Relaxed structures: amorphous Ti58Bi42 oxide

A learned potential made each cell by melting and quenching, and DFT then relaxed it at 0 K.

A cell of the glass, with its volume free (Bi16O66Ti21), relaxed in r2SCAN+rVV10:
103
Lattice="11.3716 0 0 0 11.3716 0 0 0 11.3716" pbc="T T T"
Bi 0.235 9.552 0.035
Ti 7.366 2.646 0.422
O 1.433 11.304 0.405
O 4.627 10.207 0.646
Ti 8.829 11.336 0.58
O 5.464 2.878 0.654
Ti 3.139 0.214 1.035
Bi 6.964 5.931 0.97
O 8.007 4.049 1.262
O 7.246 0.881 1.379
O 10.153 10.384 1.518
O 1.004 5.153 1.825
O 3.485 1.746 1.959
O 6.248 8.218 2.041
O 0.947 8.343 1.952
O 5.424 4.977 2.146
Bi 10.777 6.744 2.28
Ti 4.78 9.368 2.344
Ti 4.719 3.039 2.421
O 3.002 10.396 2.472
O 7.896 10.132 2.87
O 7.846 6.339 3.134
O 3.829 7.982 3.095
Ti 6.972 0.35 3.26
O 9.215 0.782 3.302
O 0.209 2.436 3.323
Ti 7.616 8.272 3.326
O 5.994 2.204 3.43
O 9.537 8.359 3.438
O 5.485 10.679 3.416
O 3.58 4.08 3.536
O 10.174 4.936 3.491
Ti 9.858 10.283 3.469
Bi 1.921 8.996 3.696
Bi 1.179 4.244 3.88
Bi 4.861 5.794 4.081
Ti 10.051 2.128 4.206
O 0.166 10.5 4.154
Ti 8.529 4.989 4.252
O 0.469 6.94 4.313
O 8.451 3.099 4.366
O 6.563 4.568 4.966
O 7.007 8.266 4.99
O 7.116 0.682 5.122
Ti 6.711 2.732 5.311
O 9.347 10.2 5.335
O 2.1 2.783 5.715
O 10.421 1.172 5.777
O 10.865 3.557 5.771
O 9.069 5.613 5.885
O 4.966 2.534 6.001
O 3.858 5.111 6.115
Ti 0.722 7.145 6.084
Ti 10.969 10.71 6.151
Bi 3.574 0.31 6.313
O 2.502 7.476 6.306
Bi 8.726 8.157 6.411
Ti 0.533 2.116 6.595
O 0.488 9.002 6.626
O 1.253 0.322 6.662
Ti 3.5 3.325 6.725
O 1.072 5.418 6.741
Ti 7.226 0.299 6.982
O 7.526 2.29 6.976
Ti 10.483 4.977 6.968
Bi 5.581 8.629 7.405
O 5.534 11.354 7.37
Ti 2.97 5.988 7.505
O 10.647 6.828 7.505
O 7.613 9.772 7.474
O 3.321 9.882 7.479
O 7.197 7.162 7.643
O 10.166 10.755 7.789
O 3.275 1.715 7.908
Ti 1.872 8.963 7.994
O 0.273 2.512 8.268
O 3.031 4.306 8.311
O 4.6 6.63 8.334
O 9.722 4.709 8.57
Bi 6.724 5.329 8.725
O 7.889 0.468 8.797
O 2.224 7.317 8.862
Bi 8.963 2.336 9.023
O 9.474 8.47 9.236
Ti 9.052 10.236 9.157
Ti 9.798 6.633 9.394
O 1.36 9.886 9.394
O 5.335 8.973 9.497
Bi 1.723 0.936 9.552
O 7.208 3.176 9.982
O 8.164 6.127 10.098
Bi 5.695 10.93 10.249
Bi 4.058 3.396 10.285
Bi 3.92 7.146 10.403
O 10.172 11.016 10.42
O 3.703 0.704 10.564
O 5.506 5.591 10.552
O 10.971 6.547 10.698
O 2.086 2.717 10.86
O 2.893 5.232 10.935
O 7.835 10.233 10.912
O 9.005 1.734 11.232
Bi 0.875 4.555 11.154

A cell of the glass, with its volume free (Bi16O66Ti21), relaxed in r2SCAN+rVV10:
103
Lattice="11.1887 0 0 0 11.1887 0 0 0 11.1887" pbc="T T T"
Ti 8.059 1.393 0.06
O 4.053 3.497 0.175
O 0.579 8.598 0.221
O 8.257 8.177 0.38
O 10.081 10.818 0.436
Bi 3.176 1.173 0.484
O 3.537 8.569 0.585
O 7.347 10.97 0.656
O 9.07 5.364 0.9
Ti 7.539 6.617 0.971
O 1.471 10.823 1.124
Ti 3.942 6.987 1.203
Ti 8.843 9.702 1.18
O 2.542 5.549 1.303
O 9.008 1.992 1.487
O 6.254 4.923 1.552
O 5.846 7.424 1.635
Bi 5.589 10.065 1.611
Bi 0.006 5.64 1.716
O 2.076 2.552 1.94
O 4.575 0.852 2.146
Ti 0.802 9.13 2.092
O 10.159 8.621 2.169
O 10.753 3.754 2.647
Bi 3.467 4.041 2.65
Bi 0.374 1.55 2.729
O 1.632 7.672 2.68
Bi 8.611 3.581 2.841
O 7.931 9.761 2.815
O 7.889 6.563 2.901
O 4.099 6.566 3.11
Ti 5.979 6.397 3.349
O 2.462 0.417 3.597
O 10.436 6.336 3.669
O 0.477 9.987 3.778
Bi 8.942 8.134 3.934
Ti 4.229 0.797 4.103
O 2.163 4.972 4.141
O 5.488 10.483 4.157
O 9.251 1.996 4.335
O 5.891 4.749 4.275
Ti 2.535 6.918 4.365
O 3.021 8.905 4.481
O 5.911 1.835 4.601
O 3.556 2.596 4.558
O 6.302 7.585 4.626
O 0.72 2.259 4.769
Ti 1.963 10.321 4.835
Bi 7.411 0.197 4.99
Ti 5.247 3.44 5.306
O 9.341 4.453 5.267
Ti 10.76 5.854 5.399
O 1.08 7.005 5.519
Ti 10.257 2.883 5.591
Ti 2.041 3.328 5.694
O 3.634 0.026 5.788
O 3.733 6.863 5.786
Bi 4.99 8.883 5.813
O 0.518 4.367 6.267
O 9.595 6.939 6.292
O 7.227 9.544 6.276
O 3.752 4.148 6.418
Bi 7.605 5.836 6.575
O 1.23 10.389 6.577
O 6.182 3.644 6.826
O 7.087 0.788 7.098
O 1.967 2.281 7.123
O 9.802 2.224 7.211
Bi 10.783 9.187 7.157
Bi 2.5 6.342 7.566
Bi 3.005 0.404 7.854
O 6.589 7.225 7.856
O 0.913 7.814 8.013
Ti 4.487 3.621 8.117
Bi 7.862 2.494 8.25
O 8.541 4.994 8.251
O 4.815 10.114 8.285
Bi 7.006 10.176 8.359
O 4.546 1.912 8.496
O 3.952 7.529 8.695
O 2.903 4.295 8.908
Bi 0.307 2.969 9.048
O 5.565 4.665 9.152
O 10.733 9.492 9.273
Ti 5.602 6.874 9.354
O 8.402 0.815 9.543
O 2.295 9.928 9.724
O 0.764 1.03 9.848
O 10.307 6.389 9.91
Ti 0.444 7.63 9.868
Ti 4.003 9.306 9.924
O 9.532 3.377 10.048
Ti 8.998 5.135 10.033
O 1.827 6.463 10.044
O 5.808 8.402 10.226
O 7.197 5.84 10.476
Ti 0.491 10.56 10.586
Ti 2.592 4.827 10.675
O 1.063 3.926 10.888
O 4.501 6.003 10.924
O 4.656 10.773 10.907
O 6.815 2.724 10.952
Ti 5.741 4.266 11.106
